Relaxed structures from a DFT study of a free-standing (001) film of 6 cation layers cut from polar orthorhombic (Pca21) ZrO2; polar axis c, 1×2 cell, with 3 × (OH⁻ added on the positive face and H⁺ added on the negative face) per 53 Å² cell

They can include metastable forms, forms that only their symmetry keeps from distorting, and reference structures, such as a clean host or a free molecule. Many lattices were held, and may come from another functional. Learned potentials proposed many of the starting structures, and made any amorphous part.

A film (6 H, 51 O and 24 Zr atoms), relaxed in r2SCAN+rVV10:
81
Lattice="5.0622 0 0 0 10.5463 0 0 0 30.3" pbc="T T F"
H 2.929 9.955 6.979
O 2.202 9.367 7.235
H 1.104 2.283 7.403
O 1.836 1.638 7.501
O 1.65 6.442 7.484
H 0.346 7.931 7.534
O 4.901 3.526 8.011
O 4.878 8.55 8.07
O 4.25 0.622 8.374
Zr 2.891 7.685 8.462
Zr 3.44 2.388 8.734
Zr 0.987 10.418 8.67
Zr 0.734 5.189 8.771
O 4.052 6.112 9.024
O 2.282 3.93 9.695
O 2.379 9.163 9.853
O 1.945 1.237 10.012
O 1.767 6.685 10.027
O 0.059 9.807 10.62
O 4.333 2.043 10.698
O 0.082 4.629 10.83
Zr 3.307 5.506 11.032
Zr 3.406 0.17 11.157
Zr 1.104 2.839 11.26
Zr 1.017 8.128 11.368
O 4.244 7.254 11.555
O 2.618 4.009 12.366
O 2.475 9.326 12.436
O 2.131 1.4 12.52
O 2.014 6.549 12.545
O 4.532 0.649 13.126
O 0.277 3.347 13.205
O 0.297 8.591 13.407
Zr 3.517 7.73 13.614
Zr 3.588 2.452 13.685
Zr 1.238 10.42 13.844
Zr 1.234 5.092 13.867
O 4.451 5.937 14.035
O 2.673 3.886 14.963
O 2.808 9.2 14.982
O 2.332 1.273 15.06
O 2.213 6.646 15.078
O 4.737 1.981 15.662
O 0.45 9.869 15.774
O 0.486 4.612 15.919
Zr 3.712 5.457 16.136
Zr 3.749 0.2 16.267
Zr 1.429 2.799 16.373
Zr 1.432 8.12 16.406
O 4.634 7.259 16.547
O 3.018 4.006 17.525
O 2.84 9.321 17.534
O 2.5 1.397 17.61
O 2.406 6.55 17.629
O 4.895 0.686 18.217
O 0.66 3.341 18.326
O 0.651 8.604 18.426
Zr 3.907 7.724 18.653
Zr 3.954 2.478 18.804
Zr 1.548 10.402 18.938
Zr 1.647 5.086 18.996
O 4.885 5.976 19.108
O 3.165 9.199 20.034
O 2.683 1.276 20.134
O 3.082 3.88 20.084
O 2.669 6.647 20.2
O 0.057 1.917 20.906
O 0.752 9.845 20.876
O 0.811 4.517 20.996
Zr 3.992 0.105 21.347
Zr 4.17 5.593 21.299
Zr 1.84 2.785 21.399
Zr 1.949 8.149 21.528
O 0.211 7.194 21.714
O 3.181 4.164 22.585
O 3.084 9.443 22.634
O 2.724 1.463 22.765
O 2.935 6.74 22.837
H 2.377 0.7 23.247
H 2.832 4.681 23.321
H 3.543 7.324 23.309

A film (6 H, 51 O and 24 Zr atoms), relaxed in r2SCAN+rVV10:
81
Lattice="5.0622 0 0 0 10.5463 0 0 0 30.4" pbc="T T F"
H 2.917 9.953 7.023
O 2.19 9.365 7.28
O 1.824 1.637 7.548
H 1.092 2.282 7.451
O 1.64 6.44 7.53
H 0.335 7.93 7.579
O 4.89 3.524 8.056
O 4.867 8.549 8.115
O 4.239 0.62 8.42
Zr 2.88 7.683 8.507
Zr 0.977 10.416 8.716
Zr 3.429 2.386 8.779
Zr 0.724 5.187 8.817
O 4.041 6.111 9.07
O 2.271 3.928 9.74
O 2.368 9.161 9.898
O 1.935 1.236 10.058
O 1.757 6.683 10.072
O 4.323 2.042 10.743
O 0.048 9.805 10.665
O 0.071 4.628 10.875
Zr 3.296 5.505 11.077
Zr 3.396 0.17 11.203
Zr 1.094 2.839 11.305
Zr 1.007 8.127 11.413
O 4.234 7.252 11.601
O 2.608 4.009 12.412
O 2.465 9.325 12.48
O 2.121 1.4 12.567
O 2.004 6.548 12.59
O 4.521 0.65 13.17
O 0.266 3.349 13.249
O 0.286 8.591 13.451
Zr 3.579 2.452 13.732
Zr 3.507 7.73 13.659
Zr 1.224 5.092 13.912
Zr 1.228 10.421 13.889
O 4.44 5.937 14.082
O 2.662 3.886 15.01
O 2.796 9.201 15.026
O 2.32 1.274 15.109
O 2.201 6.646 15.124
O 4.727 1.984 15.701
O 0.436 9.867 15.815
O 0.477 4.613 15.969
Zr 3.701 5.455 16.182
Zr 3.739 0.204 16.312
Zr 1.42 2.8 16.422
Zr 1.418 8.123 16.448
O 4.622 7.259 16.595
O 3.006 4.008 17.573
O 2.823 9.323 17.576
O 2.489 1.399 17.663
O 2.391 6.554 17.673
O 4.884 0.687 18.239
O 0.648 3.346 18.378
O 0.636 8.604 18.473
Zr 3.891 7.729 18.698
Zr 3.953 2.466 18.863
Zr 1.635 5.097 19.031
Zr 1.532 10.404 18.982
O 4.869 5.977 19.156
O 3.065 3.883 20.127
O 3.136 9.201 20.073
O 2.66 1.258 20.193
O 2.651 6.648 20.243
O 0.047 1.918 20.892
O 0.724 9.846 20.923
O 0.8 4.535 21.054
Zr 4.152 5.599 21.344
Zr 3.966 0.086 21.421
Zr 1.808 2.79 21.401
Zr 1.922 8.155 21.566
O 0.175 7.194 21.762
O 3.148 4.168 22.686
O 3.086 9.398 22.661
O 2.837 1.558 22.771
O 2.88 6.718 22.879
H 2.731 4.821 23.27
H 3.311 2.16 23.357
H 3.473 7.295 23.377

A film (6 H, 51 O and 24 Zr atoms), relaxed in r2SCAN+rVV10:
81
Lattice="5.0622 0 0 0 10.5463 0 0 0 30.6" pbc="T T F"
H 1.339 6.872 6.993
H 2.936 9.962 7.25
O 2.287 9.299 7.534
H 1.144 2.22 7.691
O 1.835 6.384 7.66
O 1.891 1.591 7.764
O 4.958 3.517 8.332
O 4.308 0.638 8.625
O 4.994 8.529 8.712
Zr 3.161 7.82 8.854
Zr 3.456 2.361 9.014
Zr 0.982 10.324 8.983
Zr 0.752 5.172 9.11
O 4.041 6.005 9.268
O 2.299 3.918 9.992
O 2.474 9.198 10.199
O 1.984 1.24 10.294
O 1.826 6.692 10.267
O 4.351 2.057 10.99
O 0.143 9.895 11.024
O 0.122 4.645 11.114
Zr 3.313 5.49 11.312
Zr 3.431 0.187 11.487
Zr 1.13 2.812 11.541
Zr 1.031 8.125 11.619
O 4.25 7.267 11.768
O 2.629 4.005 12.653
O 2.49 9.313 12.737
O 2.14 1.397 12.815
O 2.023 6.549 12.804
O 4.526 0.653 13.463
O 0.287 3.34 13.487
O 0.299 8.573 13.675
Zr 3.518 7.735 13.886
Zr 3.596 2.462 13.988
Zr 1.234 5.093 14.138
Zr 1.242 10.401 14.126
O 4.449 5.933 14.284
O 2.671 3.889 15.249
O 2.322 1.271 15.349
O 2.809 9.192 15.27
O 2.215 6.644 15.35
O 4.724 1.996 15.971
O 0.448 9.863 16.053
O 0.482 4.615 16.187
Zr 3.709 5.458 16.412
Zr 3.748 0.201 16.549
Zr 1.428 2.802 16.658
Zr 1.434 8.117 16.689
O 4.637 7.255 16.824
O 3.016 4.012 17.807
O 2.841 9.324 17.817
O 2.498 1.399 17.895
O 2.408 6.553 17.91
O 4.895 0.685 18.504
O 0.658 3.349 18.607
O 0.652 8.605 18.705
Zr 3.909 7.726 18.935
Zr 3.954 2.479 19.083
Zr 1.55 10.402 19.222
Zr 1.651 5.087 19.282
O 4.891 5.983 19.397
O 3.168 9.199 20.317
O 2.687 1.277 20.418
O 3.087 3.88 20.365
O 2.674 6.649 20.485
O 0.063 1.917 21.194
O 0.756 9.843 21.159
O 0.816 4.518 21.279
Zr 3.997 0.106 21.629
Zr 4.176 5.595 21.584
Zr 1.845 2.784 21.683
Zr 1.954 8.15 21.814
O 0.218 7.192 22.008
O 3.188 4.164 22.867
O 3.089 9.446 22.918
O 2.73 1.464 23.05
O 2.941 6.741 23.123
H 2.383 0.701 23.531
H 2.841 4.678 23.607
H 3.551 7.324 23.594
